Relaxed structures: Pbam PbZrO3(001) on P4/nmm ThOSe(001)

1 cell of PbZrO3(001) on 4 of ThOSe(001), with [100] along [110]; the film is strained by −3.1% and −3.4% in the plane and +2.8% along its normal. The learned potential PET-MAD placed the film on the substrate, for up to three pairs of terminations. DFT then relaxed up to 6 Å on each side of the interface, with the rest of the substrate held and the rest of the film rigid, and the same atoms of each slab alone.

The strained slab of Pbam PbZrO3(001) alone (72 O, 24 Pb and 24 Zr atoms), relaxed in r2SCAN+rVV10:
120
Lattice="4.0301 4.0301 0 -8.0601 8.0601 0 0 0 38.4" pbc="T T F"
Pb -1.855 2.323 7.43
Pb -2.187 5.815 7.425
Pb -2.288 9.947 7.428
Pb -5.777 10.287 7.423
O -3.417 3.939 7.665
O -0.624 4.2 7.665
O -4.167 8.721 7.667
O -3.9 11.514 7.665
O -0.564 1.977 9.332
O 1.933 3.51 9.326
O -3.473 6.164 9.328
O -1.94 8.661 9.33
Zr -0.021 4.047 9.672
Zr -4.015 4.095 9.673
Zr 4.003 4.053 9.674
Zr -4.01 8.118 9.673
O 0.002 6.086 9.758
O -6.048 8.095 9.766
O -2.018 4.072 10.265
O -4.035 10.115 10.264
Pb -1.954 2.196 11.788
O 0.237 3.761 11.764
O 3.702 4.306 11.763
O -4.272 4.383 11.765
Pb -2.081 5.945 11.787
O -3.712 7.863 11.764
Pb -2.161 10.048 11.784
Pb -5.904 10.185 11.785
O -2.018 4.077 13.414
O -4.034 10.116 13.412
O 0 6.086 13.712
O -6.048 8.097 13.692
Zr 0.002 0.049 13.863
Zr -4.041 4.072 13.862
Zr 0.007 4.068 13.86
Zr -4.038 8.093 13.861
O -0.299 2.019 14.136
O 1.977 3.779 14.147
O -3.75 6.122 14.145
O -1.983 8.385 14.151
Pb -1.914 2.148 15.976
Pb 2.1 2.181 15.975
O -3.579 4.021 15.974
O -0.456 4.114 15.974
Pb -2.121 5.985 15.973
O -4.095 8.556 15.974
Pb -2.101 9.989 15.973
O -3.976 11.683 15.973
O -0.296 2.019 17.812
O 1.978 3.78 17.802
O -3.743 6.123 17.803
O -1.983 8.394 17.801
Zr 0.003 0.049 18.085
Zr -4.041 4.073 18.088
Zr 0.007 4.069 18.087
Zr -4.036 8.093 18.087
O -0.002 6.086 18.235
O -6.048 8.091 18.257
O -2.018 4.073 18.534
O -4.04 10.116 18.538
Pb -1.924 2.21 20.185
Pb 2.171 2.173 20.185
O 0.196 3.769 20.184
O 3.683 4.26 20.184
O -4.233 4.38 20.183
Pb -2.106 5.921 20.184
O -3.692 7.91 20.184
Pb -2.178 9.999 20.182
O -2.018 4.077 21.834
O -4.034 10.116 21.831
O 0 6.086 22.132
O -6.048 8.097 22.112
Zr 0.002 0.049 22.282
Zr -4.041 4.072 22.281
Zr 0.007 4.068 22.28
Zr -4.038 8.093 22.281
O -0.299 2.019 22.556
O 1.977 3.779 22.566
O -3.75 6.122 22.565
O -1.983 8.385 22.571
Pb -1.914 2.148 24.396
Pb 2.1 2.181 24.395
O -3.579 4.021 24.394
O -0.456 4.114 24.393
Pb -2.121 5.985 24.392
O -4.095 8.556 24.394
Pb -2.101 9.989 24.392
O -3.976 11.683 24.393
O -0.296 2.019 26.232
O 1.978 3.78 26.221
O -3.743 6.123 26.222
O -1.983 8.394 26.221
Zr -0.007 0.048 26.494
Zr -4.039 4.078 26.501
Zr 0.004 4.064 26.502
Zr -4.03 8.095 26.495
O -0.004 6.086 26.57
O -6.048 8.094 26.604
O -2.018 4.072 27.041
O -4.039 10.115 27.044
O -0.206 0.309 28.607
O 0.272 3.882 28.607
O -3.828 7.829 28.605
O -0.276 8.294 28.607
Pb -2.004 2.242 28.718
Pb -2.032 5.896 28.717
Pb -5.86 10.13 28.715
Pb -2.212 10.102 28.707
O -2.016 4.07 30.219
O -4.033 10.115 30.216
Zr -0.035 0.151 30.593
Zr 0.109 4.042 30.595
Zr -4.002 7.989 30.592
Zr -0.117 8.131 30.596
O -0.002 6.086 30.724
O -6.047 8.098 30.714
O -0.252 2.084 30.977
O 2.041 3.816 30.983
O -3.779 6.055 30.978
O -2.047 8.35 30.989
